Relaxed point defects in TaCuAu2S4 (P-42m)

Each is one defect in a periodic cell, named by the atoms that it adds and removes. Nearby atoms may have rearranged, and its site needn't be the most stable one. Unless it was free, the lattice is the bulk crystal's, which may come from another functional.

One S vacancy (Au12Cu6S23Ta6, charge -1, atomic moments summing to 0.7 μB), loosely relaxed in r2SCAN:
47
Lattice="-5.8715 5.8715 5.604 -5.8715 -5.8715 5.604 11.743 0 5.604" pbc="T T T"
S -1.271 -1.265 1.356
Cu 0.031 0.157 2.742
S 1.295 -1.239 4.129
S 4.535 1.321 4.169
S -1.298 1.381 4.182
Au -0.076 -2.922 5.445
Au -2.922 -0.058 5.438
Au 8.814 0.011 5.382
Ta 5.871 -0.022 5.548
Au -5.739 2.951 5.523
Ta -5.815 -0.044 5.557
Ta 0 0.044 5.579
Au 2.93 -0.032 5.612
Au 0.053 3.013 5.606
Au -5.575 -3.504 6.849
Au -3.577 -5.382 6.926
S -1.596 4.834 6.906
S -7.006 -1.461 6.966
S -1.31 -1.306 6.964
S 4.584 -1.336 6.99
S -4.52 1.304 6.959
S 1.297 1.346 7.026
S 7.218 1.264 6.955
Cu -0.108 -5.842 8.323
Cu -5.849 0.007 8.348
Cu -0.011 -0.009 8.369
Cu 5.927 -0.038 8.366
S 4.6 -4.581 9.686
S 1.303 -1.353 9.723
S -4.531 -1.287 9.746
S -7.201 1.286 9.702
S 1.251 4.551 9.673
S 7.172 -1.374 9.756
S -1.296 1.3 9.764
S 4.596 1.27 9.75
Au 2.973 -0.044 11.049
Ta -5.901 0.041 11.145
Au -0.017 -2.969 11.219
Au -2.931 0.015 11.187
Ta 0.006 -0.045 11.168
Au 0.092 2.9 11.179
S -1.328 -1.35 12.576
S 1.349 1.221 12.593
S -4.581 1.333 12.593
Cu -0.012 -0.082 13.971
S 1.361 -1.284 15.342
Ta 0.016 0.009 16.731

One S vacancy (Au12Cu6S23Ta6, charge -3, atomic moments summing to 0.6 μB), relaxed in r2SCAN:
47
Lattice="-5.8715 5.8715 5.604 -5.8715 -5.8715 5.604 11.743 0 5.604" pbc="T T T"
S -1.136 -1.245 1.505
Cu 0.009 0.313 2.863
S 1.188 -1.299 4.098
S 4.682 1.391 4.3
Au -2.936 -0.054 4.379
S -1.211 1.512 4.396
Au 3 -0.159 5.214
Ta 5.925 -0.153 5.525
Au -4.933 3.012 5.54
Ta -5.883 -5.75 5.634
Au 8.809 -0.695 5.644
Ta -0.03 -0.082 5.644
Au -0.529 -3.109 5.745
Au 0.279 3.205 6.422
S 4.568 -1.453 6.845
S -7.068 -1.339 6.906
S -4.455 1.22 6.94
S -1.867 5.049 6.919
Au -3.64 -5.112 7.003
Au -5.663 -3.36 6.95
S -1.416 -1.312 7.031
S 7.12 1.24 7.019
S 1.36 1.109 7.054
Cu -0.296 -5.763 8.284
Cu 5.783 -0.153 8.316
Cu -5.943 0.134 8.308
Cu -0.039 -0.115 8.447
S -4.637 -1.368 9.505
S 1.218 4.477 9.487
S 7.04 -1.528 9.697
S 4.638 1.312 9.71
Au -2.891 0.079 9.837
S -7.329 1.172 9.763
S -1.08 1.5 9.775
S 4.433 -4.554 9.924
S 1.057 -1.545 9.866
Au 2.899 -0.163 10.035
Ta -5.886 -0.141 11.128
Ta 5.943 -0.027 11.109
Ta 0.029 0.052 11.247
Au 1.238 2.876 11.306
Au -0.086 -2.734 12.544
S -4.653 1.199 12.528
S -1.575 -0.951 12.61
S 1.488 1.088 12.756
Cu -0.202 0.135 14.059
S 1.347 -1.054 15.346

One Cu vacancy (Au12Cu5S24Ta6, charge -1), loosely relaxed in r2SCAN:
47
Lattice="-5.8715 5.8715 5.604 -5.8715 -5.8715 5.604 11.743 0 5.604" pbc="T T T"
Ta -0.003 0.008 0.034
S -1.305 -1.296 1.443
S 1.307 -1.29 4.157
S -1.296 1.313 4.169
S 4.542 1.297 4.194
Au -5.754 -2.943 5.596
Au 0.113 -2.918 5.572
Au 2.925 -0.128 5.599
Au 8.82 -0.126 5.613
Ta -5.865 0.002 5.597
Ta 0.001 0.011 5.565
Ta 5.875 -0.004 5.601
Au -2.919 0.116 5.589
Au -0.132 2.928 5.624
S -4.571 -4.561 7.032
S -7.162 -1.327 7.016
S -1.305 -1.304 7.012
S 4.581 -1.319 7.044
S -4.584 1.33 7.027
S 1.313 1.309 7.023
S 7.204 1.298 7.011
S -1.346 4.598 7.029
Cu -0.017 -5.86 8.404
Cu -5.871 0 8.405
Cu -0.002 0.004 8.392
Cu 5.895 0.009 8.404
S 4.559 -4.562 9.786
S -4.581 -1.328 9.793
S 1.307 -1.318 9.774
S 7.218 -1.281 9.78
S -7.156 1.335 9.781
S -1.319 1.302 9.783
S 4.551 1.297 9.77
S 1.296 4.551 9.763
Au -0.002 -2.947 11.209
Ta -5.876 0.004 11.209
Au -2.938 -0.044 11.193
Ta 0.002 -0.006 11.204
Au 2.939 -0.043 11.216
Au -8.821 0.128 11.213
Au 0.002 2.924 11.205
Au 5.76 2.951 11.24
S -1.306 -1.316 12.636
S -4.549 1.298 12.64
S 1.319 1.301 12.628
Cu 0.002 0.006 14.019
S 1.307 -1.3 15.401

One Ta vacancy (Au12Cu6S24Ta5, charge -5), loosely relaxed in r2SCAN:
47
Lattice="-5.8715 5.8715 5.604 -5.8715 -5.8715 5.604 11.743 0 5.604" pbc="T T T"
S -1.554 -1.515 1.74
Cu 0.03 0.043 2.222
S 1.24 -1.256 4.046
S -1.253 1.283 4.103
S 4.508 1.293 4.183
Au 0.043 -2.95 5.432
Au -2.967 0.108 5.438
Au 2.882 -0.233 5.572
Ta -0.007 -0.013 5.569
Ta 5.829 -0.009 5.601
Au 9.71 0.062 5.624
Au -5.869 3.872 5.605
Au -0.276 2.898 5.701
S 4.546 -1.359 7.009
S -7.126 -1.314 7.025
S -1.313 -1.343 6.97
S 7.149 1.236 6.987
S -4.578 1.326 6.969
S 1.292 1.26 7.038
S -1.349 4.656 6.99
S -4.289 -4.245 7.329
Cu 0.005 -5.861 8.404
Cu -0.001 -0.09 8.4
Cu -5.816 0.004 8.399
Cu 5.814 0.011 8.411
S 4.282 -4.246 9.484
S -4.542 -1.368 9.796
S 1.317 -1.338 9.829
S 7.125 -1.313 9.779
S -7.155 1.224 9.828
S -1.288 1.266 9.764
S 4.577 1.331 9.846
S 1.356 4.66 9.821
Au 0.308 2.901 11.119
Au 5.862 -3.741 11.214
Au -2.872 -0.236 11.217
Ta -5.824 -0.015 11.208
Ta 0.012 -0.01 11.228
Ta 5.871 -0.011 11.206
Au -9.712 0.075 11.182
Au -0.044 -2.943 11.366
Au 2.968 0.125 11.388
S -4.499 1.291 12.622
S 1.243 1.278 12.717
S -1.234 -1.249 12.757
Cu -0.028 0.05 14.601
S 1.555 -1.51 15.071

One Ta vacancy (Au12Cu6S24Ta5, charge -4, atomic moments summing to 0.8 μB), loosely relaxed in r2SCAN:
47
Lattice="-5.8715 5.8715 5.604 -5.8715 -5.8715 5.604 11.743 0 5.604" pbc="T T T"
S -1.557 -1.381 1.714
Cu 0.053 0.135 2.366
S 1.264 -1.241 3.999
S -1.326 1.325 4.163
S 4.554 1.317 4.202
Au 0.014 -2.954 5.322
Au 2.903 -0.162 5.507
Au -2.979 0.033 5.456
Ta -0.006 -0.014 5.535
Ta -5.889 -0.228 5.622
Ta 5.851 -0.026 5.608
Au 9.983 0.351 5.727
Au -0.264 2.905 5.754
S -1.276 -1.377 6.928
S 4.528 -1.407 6.948
S -4.628 1.177 6.952
S 1.294 1.238 7.016
S -1.373 4.667 7.024
S -7.216 -1.429 7.106
S 7.155 1.178 7.067
S -4.318 -4.14 7.307
Cu 0.018 -5.86 8.413
Cu -5.855 -0.104 8.417
Cu 0.006 -0.121 8.391
Cu 5.807 -0.124 8.416
S 4.34 -4.17 9.435
S 7.175 -1.471 9.748
S -7.177 1.191 9.782
S -1.291 1.237 9.768
S 1.397 4.67 9.813
S -4.548 -1.402 9.852
S 1.286 -1.376 9.863
S 4.61 1.179 9.883
Au 5.961 -3.365 11.084
Au 0.288 2.899 11.059
Ta -5.844 -0.02 11.215
Ta 0.002 -0.024 11.246
Au -9.87 0.204 11.16
Au 5.826 3.892 11.196
Au -2.899 -0.169 11.266
Au 2.964 0.041 11.415
Au -0.012 -2.968 11.485
S -4.532 1.32 12.606
S 1.282 1.303 12.668
S -1.267 -1.257 12.777
Cu -0.041 0.07 14.413
S 1.534 -1.455 15.116

One Au vacancy (Au11Cu6S24Ta6, charge -1), loosely relaxed in r2SCAN:
47
Lattice="-5.8715 5.8715 5.604 -5.8715 -5.8715 5.604 11.743 0 5.604" pbc="T T T"
S -1.311 -1.314 1.426
Cu -0.007 0.049 2.78
S 1.302 -1.293 4.147
S -1.311 1.331 4.2
S 4.576 1.294 4.156
Au -0.054 -2.952 5.489
Au -5.779 2.962 5.524
Ta -5.865 -5.868 5.605
Au -2.935 0.006 5.61
Ta 0.007 0.003 5.595
Au 2.94 -0.017 5.567
Ta 5.879 -0.009 5.596
Au 8.803 -0.018 5.628
Au -5.823 -2.951 5.683
Au -0.078 2.958 5.71
S -4.527 -4.618 6.977
S -7.176 -1.295 7.048
S -1.295 -1.323 7.014
S 4.556 -1.317 7.019
S -4.562 1.325 7.014
S 1.328 1.301 7.025
S 7.172 1.307 7.035
S -1.345 4.64 7.004
Cu -5.876 0.033 8.422
Cu 0.013 -0.009 8.4
Cu 5.859 -0.002 8.406
S 4.542 -4.558 9.794
S -4.558 -1.322 9.778
S 1.316 -1.321 9.788
S 7.169 -1.316 9.79
S -7.229 1.245 9.822
S -1.299 1.305 9.772
S 4.55 1.308 9.786
S 1.328 4.549 9.79
Au -0.029 -2.948 11.209
Ta -5.874 0.002 11.205
Au -2.93 -0.017 11.18
Ta -0.003 -0.009 11.208
Au 2.934 -0.014 11.229
Ta 5.866 0.005 11.211
Au 0.02 2.924 11.21
S -1.323 -1.319 12.623
S -4.534 1.322 12.618
S 1.3 1.294 12.647
Cu -5.839 -0.02 13.989
Cu -0.013 -0.024 14.026
S 1.348 -1.228 15.425

One interstitial S atom (Au12Cu6S25Ta6, charge -2), loosely relaxed in r2SCAN:
49
Lattice="-5.8715 5.8715 5.604 -5.8715 -5.8715 5.604 11.743 0 5.604" pbc="T T T"
Ta 0.023 0.049 0.096
S -1.384 -1.342 1.439
Cu -0.265 0.034 2.894
S 1.224 -1.254 4.127
S 4.564 1.249 4.173
S -1.367 1.37 4.335
Au -0.349 -2.732 5.013
Au 8.826 -0.134 5.505
Au 2.922 -0.025 5.624
Ta 5.881 -0.017 5.601
Au -2.962 0.002 5.657
Ta -0.068 0.008 5.733
Au 0.076 2.999 5.699
Au -5.896 2.924 5.809
S -1.878 -3.978 6.406
S -7.155 -1.382 6.888
S -4.543 1.248 7.008
S 7.221 1.327 6.964
S 1.41 1.355 7.034
S -1.28 4.531 7.016
S 4.56 -1.262 7.089
S -4.985 -4.381 7.264
S -1.411 -0.93 7.355
Cu -5.613 -0.376 8.291
Cu 5.906 0.092 8.376
Cu 0.036 5.804 8.386
Cu 0.037 0.299 8.513
S -6.965 1.05 9.229
S 7.231 -1.284 9.689
S 4.562 -4.628 9.761
S -4.415 -1.415 9.845
S 1.297 -1.224 9.772
S 4.582 1.37 9.771
S 1.29 4.485 9.807
S -1.336 1.398 9.958
Au -8.986 0.328 10.635
Au 5.92 -2.913 11.029
Au 0.018 -2.942 11.099
Ta 5.896 -0.006 11.138
Au 2.947 0.013 11.222
Ta -5.954 0.091 11.202
Ta 0.002 0.02 11.269
Au -2.979 -0.094 11.433
Au -0.037 2.94 11.404
S -1.256 -1.375 12.66
S -4.54 1.278 12.658
S 1.345 1.283 12.712
Cu 0.024 -0.061 14.057
S 1.329 -1.329 15.422

One interstitial S atom (Au12Cu6S25Ta6, charge -1, atomic moments summing to 0.8 μB), loosely relaxed in r2SCAN:
49
Lattice="-5.8715 5.8715 5.604 -5.8715 -5.8715 5.604 11.743 0 5.604" pbc="T T T"
S -1.401 -1.327 1.453
Cu -0.168 0.052 2.842
S 1.281 -1.219 4.103
S 4.574 1.226 4.184
S -1.329 1.392 4.258
Au -0.242 -2.708 5.005
Au 8.776 -0.097 5.552
Au -2.966 0.045 5.619
Ta 5.866 -0.044 5.626
Ta 11.665 -0.005 5.632
Au 2.927 0.023 5.672
Ta -0.041 0.05 5.69
Au 0.071 3.026 5.658
Au -5.948 2.916 5.808
S -1.68 -3.897 6.502
S -7.175 -1.426 6.869
S -4.588 1.245 7.031
S 7.203 1.317 6.984
S 1.382 1.389 7.028
S -1.273 4.531 7.044
S -4.848 -4.476 7.077
S 4.533 -1.281 7.108
S -1.416 -0.907 7.276
Cu -5.714 -0.338 8.278
Cu 5.885 0.076 8.389
Cu 0.066 5.757 8.431
Cu 0.019 0.285 8.492
S -7.084 1.036 9.299
S 4.508 -4.659 9.706
S 7.226 -1.278 9.7
S 1.282 -1.24 9.742
S -4.468 -1.348 9.828
S 4.565 1.363 9.777
S 1.287 4.444 9.854
S -1.349 1.377 9.956
Au -8.96 0.468 10.836
Au 5.821 -2.947 10.947
Au 0.021 -2.958 11.098
Ta 5.873 -0.019 11.142
Au 2.936 -0.021 11.183
Ta 0 -0.002 11.254
Ta -5.923 0.102 11.281
Au -2.96 -0.121 11.413
Au -0.062 2.917 11.419
S -1.236 -1.403 12.656
S -4.467 1.218 12.736
S 1.353 1.262 12.691
Cu 0.057 -0.077 14.039
S 1.373 -1.261 15.497

One interstitial Cu atom (Au12Cu7S24Ta6, charge +1), relaxed in r2SCAN:
49
Lattice="-5.8715 5.8715 5.604 -5.8715 -5.8715 5.604 11.743 0 5.604" pbc="T T T"
Ta 0.04 0.006 0.048
S -1.318 -1.295 1.441
Cu 0.002 -0.035 2.839
S 4.467 1.332 4.12
S 1.251 -1.399 4.227
S -1.317 1.286 4.187
Au 0.27 2.852 5.356
Au 2.905 -0.06 5.553
Ta -5.867 0.021 5.601
Au -2.948 0.006 5.612
Ta -0.035 -0.04 5.63
Ta 5.829 0.041 5.577
Au 8.805 -0.029 5.615
Au -0.108 -2.969 5.763
S -7.163 -1.309 7.031
S 4.538 -1.285 7.007
S -4.546 1.333 7.027
S 1.307 1.286 7.018
S 7.171 1.289 7.041
S -1.285 4.509 7.006
S -4.529 -4.57 7.143
S -1.37 -1.307 7.086
Cu -2.487 -5.375 7.784
Cu -5.826 -0.004 8.392
Cu -0.019 0.013 8.419
Cu 5.824 0.013 8.402
S 4.582 -4.564 9.831
S -4.484 -1.277 9.756
S 1.307 -1.287 9.8
S 7.183 -1.284 9.76
S -7.13 1.304 9.756
S 4.538 1.329 9.797
S -1.316 1.353 9.777
S 1.293 4.599 9.789
Au -8.754 -0.158 10.834
Au 5.792 -2.899 11.093
Ta -5.836 -0.019 11.202
Au 2.936 0.016 11.245
Au -2.916 0.059 11.226
Ta 0 0.05 11.214
Au -0.02 2.974 11.22
Au 5.803 2.939 11.264
Au 0.209 -2.849 11.42
S -4.55 1.304 12.646
S 1.318 1.36 12.638
S -1.308 -1.258 12.655
Cu -5.876 -0.005 13.99
Cu 0.007 0.058 14.022
S 1.244 -1.345 15.358

One interstitial Ta atom (Au12Cu6S24Ta7, charge +5), loosely relaxed in r2SCAN:
49
Lattice="-5.8715 5.8715 5.604 -5.8715 -5.8715 5.604 11.743 0 5.604" pbc="T T T"
S -1.287 -1.263 1.375
Cu 0.06 -0.075 2.794
Ta 2.934 -0.069 2.8
S 4.376 1.319 4.035
S 1.456 -1.423 4.058
S -1.281 1.183 4.159
Au 0.4 2.752 5.158
Ta -0.022 -0.116 5.605
Au -2.964 -0.021 5.609
Au 8.802 -0.007 5.601
Ta 5.856 0.066 5.616
Au 2.917 -0.016 5.903
Au -0.39 -3.114 6.045
S -7.204 -1.264 7.038
S 1.212 1.279 7.013
S -4.523 1.352 7.027
S -1.407 -1.283 7.087
S 4.609 -1.269 7.062
S 7.223 1.273 7.075
S -1.452 4.454 7.142
S -4.384 -4.559 7.171
Cu -5.799 0 8.39
Cu -0.074 0.002 8.42
Cu 5.847 0.074 8.437
Cu -0.066 5.806 8.412
S 4.518 -4.603 9.733
S -4.462 -1.282 9.724
S 1.333 -1.261 9.771
S 7.121 -1.288 9.782
S -7.083 1.283 9.797
S -1.351 1.356 9.782
S 4.545 1.395 9.802
S 1.278 4.609 9.827
Au 5.37 -2.805 10.946
Au -8.786 -0.021 10.907
Ta 5.885 -5.811 11.19
Ta -5.845 -0.109 11.203
Au -2.909 -0.007 11.207
Ta 0.012 0.065 11.2
Au 2.936 0.081 11.211
Ta 5.861 0.061 11.211
Au 0.007 2.986 11.23
Au 5.851 2.985 11.197
Au 0.501 -2.8 11.467
S -1.251 -1.286 12.628
S 1.325 1.396 12.613
S -4.589 1.19 12.655
Cu 0.026 0.068 13.976
S 1.264 -1.273 15.354

One interstitial Ta atom (Au12Cu6S24Ta7, charge +3, atomic moments summing to 1.4 μB), loosely relaxed in r2SCAN:
49
Lattice="-5.8715 5.8715 5.604 -5.8715 -5.8715 5.604 11.743 0 5.604" pbc="T T T"
S -1.269 -1.3 1.395
Ta 2.963 -0.075 2.661
Cu 0.038 -0.014 2.789
S 4.468 1.287 4.027
S 1.415 -1.374 4.062
S -1.286 1.24 4.155
Au 0.368 2.777 5.179
Ta -5.846 -5.819 5.599
Ta -0.014 -0.083 5.59
Au 8.824 -0.078 5.63
Au -2.95 0.027 5.614
Ta 5.882 0.043 5.597
Au -5.843 2.99 5.576
Au 2.927 -0.035 5.7
Au -0.395 -3.092 5.977
S -7.172 -1.268 6.998
S 4.578 -1.244 7.037
S 1.278 1.268 6.989
S 7.226 1.284 7.045
S -4.515 1.363 7.025
S -4.522 -4.487 7.14
S -1.382 -1.264 7.072
S -1.276 4.39 7.119
Cu -5.797 0.001 8.378
Cu -0.026 0.017 8.41
Cu 5.832 0.097 8.409
Cu 0.01 5.774 8.402
S -4.459 -1.265 9.736
S 7.156 -1.246 9.74
S 4.522 -4.594 9.763
S 1.335 -1.259 9.789
S -7.1 1.29 9.761
S -1.338 1.361 9.765
S 4.551 1.41 9.795
S 1.321 4.567 9.823
Au 5.522 -2.782 10.871
Au -8.779 0.023 10.974
Ta -5.856 -0.085 11.206
Au -2.911 0.049 11.224
Ta 0.007 0.074 11.199
Au 2.944 0.106 11.233
Ta 5.88 0.078 11.194
Au -0.033 2.983 11.222
Au 0.413 -2.792 11.478
S -1.266 -1.265 12.636
S -4.592 1.246 12.64
S 1.318 1.406 12.615
Cu 0.021 0.085 13.987
S 1.303 -1.244 15.342

One interstitial Ta atom (Au12Cu6S24Ta7, charge +4, atomic moments summing to 0.7 μB), relaxed in r2SCAN:
49
Lattice="-5.8715 5.8715 5.604 -5.8715 -5.8715 5.604 11.743 0 5.604" pbc="T T T"
S -1.293 -1.293 1.383
Cu 0.038 -0.078 2.795
Ta 2.932 -0.075 2.802
S 1.416 -1.407 4.111
S 4.419 1.301 4.077
S -1.289 1.208 4.151
Au 0.39 2.764 5.161
Ta -0.025 -0.084 5.604
Au -2.969 -0.025 5.599
Ta 5.858 0.032 5.613
Au 8.804 -0.042 5.601
Au 2.911 -0.02 5.887
Au -0.372 -3.103 6.045
S -7.203 -1.261 7.034
S 1.225 1.293 7.021
S -4.521 1.35 7.026
S -4.429 -4.574 7.13
S -1.405 -1.274 7.083
S 4.59 -1.279 7.071
S 7.219 1.266 7.061
S -1.417 4.469 7.091
Cu -5.807 0.008 8.388
Cu -0.067 0.007 8.421
Cu 5.835 0.078 8.429
Cu -0.048 5.801 8.41
S 4.52 -4.606 9.747
S -4.465 -1.271 9.726
S 1.332 -1.259 9.776
S 7.124 -1.283 9.771
S -7.097 1.296 9.792
S -1.353 1.351 9.783
S 4.547 1.398 9.799
S 1.285 4.582 9.817
Au 5.396 -2.8 10.94
Au -8.782 -0.023 10.93
Ta 5.882 -5.841 11.194
Ta -5.844 -0.08 11.204
Au -2.902 -0.021 11.217
Ta 0.01 0.063 11.204
Au 2.936 0.101 11.213
Ta 5.863 0.061 11.207
Au -0.024 2.977 11.228
Au 5.89 2.976 11.188
Au 0.477 -2.798 11.471
S -1.251 -1.283 12.641
S 1.322 1.4 12.615
S -4.581 1.209 12.663
Cu 0.036 0.077 13.984
S 1.283 -1.279 15.344

One interstitial Ta atom (Au12Cu6S24Ta7, charge +2, atomic moments summing to 0.7 μB), loosely relaxed in r2SCAN:
49
Lattice="-5.8715 5.8715 5.604 -5.8715 -5.8715 5.604 11.743 0 5.604" pbc="T T T"
S -1.214 -1.324 1.38
Ta 3.014 -0.118 2.463
Cu 0.044 -0.039 2.799
S 1.45 -1.394 4.007
S 4.478 1.262 3.971
S -1.294 1.169 4.179
Au 0.296 2.723 5.244
Au 2.942 -0.063 5.549
Au -5.751 3.022 5.488
Ta -5.773 -5.795 5.644
Ta 0.002 -0.154 5.585
Ta -5.857 0.099 5.593
Ta 5.894 0.084 5.601
Au -2.939 0.018 5.662
Au 8.862 -0.042 5.708
Au -0.641 -3.088 5.788
S -7.171 -1.231 7.006
S 4.571 -1.209 7.007
S 1.311 1.194 6.96
S -4.494 1.376 7.017
S -1.365 -1.297 7.104
S 7.218 1.315 7.073
S -4.627 -4.394 7.262
S -1.081 4.221 7.307
Cu -5.744 -0.006 8.377
Cu -0.014 0.015 8.419
Cu 5.821 0.103 8.413
Cu 0.083 5.771 8.425
S -7.107 1.264 9.634
S 7.157 -1.231 9.744
S 4.548 -4.563 9.827
S -4.527 -1.325 9.783
S 1.326 -1.24 9.827
S -1.359 1.365 9.756
S 4.556 1.431 9.799
S 1.377 4.608 9.877
Au 5.567 -2.751 10.922
Au -8.751 -0.002 11.018
Au -2.968 0.029 11.191
Ta -0.025 0.1 11.208
Au -0.03 3.011 11.204
Ta -5.966 -0.125 11.254
Au 2.934 0.148 11.259
Au 0.376 -2.764 11.52
S -1.31 -1.23 12.644
S -4.666 1.259 12.575
S 1.284 1.44 12.623
Cu -0.018 0.118 13.995
S 1.312 -1.187 15.273

One interstitial Au atom (Au13Cu6S24Ta6, charge +1), loosely relaxed in r2SCAN:
49
Lattice="-5.8715 5.8715 5.604 -5.8715 -5.8715 5.604 11.743 0 5.604" pbc="T T T"
S -1.315 -1.261 1.411
Cu 0.004 -0.03 2.829
S 1.239 -1.385 4.234
S -1.284 1.318 4.175
S 4.506 1.413 4.266
Au -2.945 0.095 5.518
Au 0.236 2.89 5.465
Ta -5.843 -5.829 5.613
Au 2.911 -0.161 5.615
Ta -0.017 -0.019 5.618
Ta 5.867 0.044 5.601
Au 8.817 0.039 5.562
Au -0.37 -3.042 5.941
S -1.213 4.42 6.917
S -7.156 -1.274 7.017
S 4.577 -1.288 7.032
S 1.337 1.274 7.015
S 7.208 1.329 7.033
S -4.532 1.359 6.999
S -4.67 -4.442 7.125
S -1.4 -1.224 7.098
Au -2.331 -4.668 7.596
Cu -5.759 -0.013 8.369
Cu 0.013 0.036 8.422
Cu 5.862 0.054 8.395
S -4.431 -1.309 9.719
S 7.187 -1.262 9.746
S -7.094 1.28 9.72
S 4.584 -4.522 9.786
S 1.337 -1.27 9.798
S -1.291 1.366 9.779
S 4.55 1.358 9.778
S 1.288 4.626 9.761
Au -8.731 -0.21 10.837
Au 5.837 -2.881 11.131
Ta -5.79 -0.042 11.172
Au -2.893 0.023 11.191
Au 2.952 0.046 11.24
Ta 5.882 0.047 11.187
Ta 0.024 0.059 11.211
Au 0.012 2.985 11.211
Au 5.806 2.969 11.246
Au 0.148 -2.867 11.333
S -1.285 -1.252 12.649
S -4.53 1.29 12.625
S 1.34 1.38 12.631
Cu -5.926 0.004 13.967
Cu 0.016 0.085 14.004
S 1.252 -1.319 15.342

S in place of one Cu atom (Au12Cu5S25Ta6, charge +1), loosely relaxed in r2SCAN:
48
Lattice="-5.8715 5.8715 5.604 -5.8715 -5.8715 5.604 11.743 0 5.604" pbc="T T T"
Ta -0.08 -0.013 0.106
S -1.333 -0.738 2.09
Cu 5.686 0.031 2.815
S -4.366 -1.143 4.188
S 1.367 -1.148 4.182
S -1.257 1.499 4.207
S 4.531 1.332 4.281
Ta -5.849 -0.067 5.642
Ta 5.859 -0.052 5.613
Ta 0.005 0.095 5.597
Au 0.684 -2.858 5.658
Au -4.801 -2.84 5.703
Au 2.917 0.096 5.726
Au -4.943 2.904 5.678
Au -2.899 0.832 5.765
Au -0.191 3.004 5.855
S -7.181 -1.441 6.948
S -1.364 -1.192 6.914
S 7.246 1.175 6.997
S -1.49 4.722 6.998
S 4.519 -1.284 7.104
S 1.256 1.354 7.121
S -4.638 -4.593 7.225
S -4.651 1.223 7.292
Cu -0.086 -0.037 8.417
Cu 5.91 0.008 8.427
Cu -6.072 -0.192 8.468
S -7.085 1.434 9.748
S 1.049 4.389 9.661
S 1.266 -1.361 9.782
S 4.607 1.218 9.839
S 4.62 -4.5 9.891
S -4.655 -1.352 9.888
S -10.324 -1.15 9.859
S -1.388 1.222 9.858
Au 2.948 5.629 10.152
Au 2.959 -0.163 11.139
Ta -5.918 0.069 11.239
Au -8.803 0.828 11.228
Au -2.971 -0.218 11.307
Ta -0.007 -0.058 11.25
Au 0.148 -2.982 11.379
Au -0.345 2.838 11.418
S 4.376 3.903 11.678
S 1.314 1.263 12.636
S -1.278 -1.371 12.709
S -4.568 1.272 12.734
Cu 0.006 0.031 14.093

S in place of one Ta atom (Au12Cu6S25Ta5, charge +1), loosely relaxed in r2SCAN:
48
Lattice="-5.8715 5.8715 5.604 -5.8715 -5.8715 5.604 11.743 0 5.604" pbc="T T T"
S -1.224 -1.176 1.353
Cu 0.113 0.046 2.63
S 1.284 -1.324 4.098
S -1.354 1.286 4.126
S 4.496 1.281 4.108
Au -2.952 -0.283 5.326
Au 0.024 -2.959 5.541
Au 2.902 -0.079 5.534
Ta -0.023 -0.017 5.522
Ta 5.838 0.053 5.611
Au -4.752 2.674 5.601
Au -5.08 -3.107 5.689
Au -0.222 2.914 5.682
Au -2.803 -4.827 5.953
S -7.192 -1.509 6.941
S 4.494 -1.357 6.919
S -1.321 -1.347 6.937
Au 8.59 0.067 6.953
S 1.275 1.293 6.952
S -1.388 4.634 7.002
S -4.461 0.957 7.113
S 6.827 1.525 7.18
S -4.354 -4.272 7.564
Cu -0.029 -0.026 8.312
Cu -6.009 -0.236 8.402
Cu 5.589 -0.011 8.4
Cu 0.002 5.86 8.391
S 7.054 -1.419 9.616
S 1.272 -1.325 9.71
S -7.194 1.295 9.707
S -1.318 1.341 9.66
S -4.628 -1.389 9.824
S 1.367 4.722 9.827
S 4.512 1.255 9.936
S 4.866 -4.66 10.053
S 6.962 4.667 10.069
S 4.979 5.087 10.47
Au -0.27 -2.854 10.966
Au -2.969 0.058 11.045
Au 0.077 2.984 10.965
Ta -0.004 0.05 11.104
Au 2.919 -0.149 11.235
Ta 5.845 -0.137 11.196
Ta -5.903 -0.003 11.199
S 1.336 1.377 12.5
S -1.346 -1.184 12.558
S -4.565 1.306 12.591
Cu -0.106 0.288 13.814

S in place of one Ta atom (Au12Cu6S25Ta5, charge -1), relaxed in r2SCAN:
48
Lattice="-5.8715 5.8715 5.604 -5.8715 -5.8715 5.604 11.743 0 5.604" pbc="T T T"
S -1.217 -0.96 1.33
Cu 0.179 0.426 2.557
S 1.135 -1.371 3.876
S -1.204 1.501 4.104
Au -3.005 0.033 4.256
S 4.389 1.3 4.306
S -4.7 4.537 4.542
Au -0.831 -2.877 5.373
Au 2.868 -1.211 5.415
Ta 0.032 0.017 5.405
Ta -5.884 -0.221 5.706
Ta 5.745 -0.03 5.659
Au -4.681 2.569 5.7
Au -4.484 -2.766 5.903
Au 0.124 3.03 6.613
S 1.525 1.176 6.769
S -1.33 -1.143 6.864
Au 8.499 0.147 6.933
S 1.212 -4.31 7.039
S 4.545 -1.528 6.99
S -4.347 0.797 7.126
S -1.382 4.759 7.073
S -7.207 -1.516 7.151
S 6.639 1.497 7.157
S -3.92 -4.045 7.711
Cu 0.227 -0.095 8.202
Cu 5.393 0.05 8.435
Cu -0.05 -5.654 8.474
Cu -5.861 -0.218 8.504
S -1.313 1.077 9.511
S 6.954 -1.48 9.585
S 1.652 -1.167 9.641
S -7.301 1.092 9.759
Au 0.02 2.962 9.772
S 1.395 4.837 9.807
Au 0.085 -2.853 9.872
S 4.785 -4.795 9.959
S -4.508 -1.269 10.002
S 4.533 1.208 10.128
S 4.925 5.014 10.424
Ta 0.124 0 10.983
Ta -5.84 0.067 11.257
Au -9.777 0.176 11.692
Au -2.909 0.098 12.258
S -1.101 -1.355 12.442
S 1.122 1.596 12.386
Au 2.83 0.029 12.46
Cu -0.418 0.492 13.568
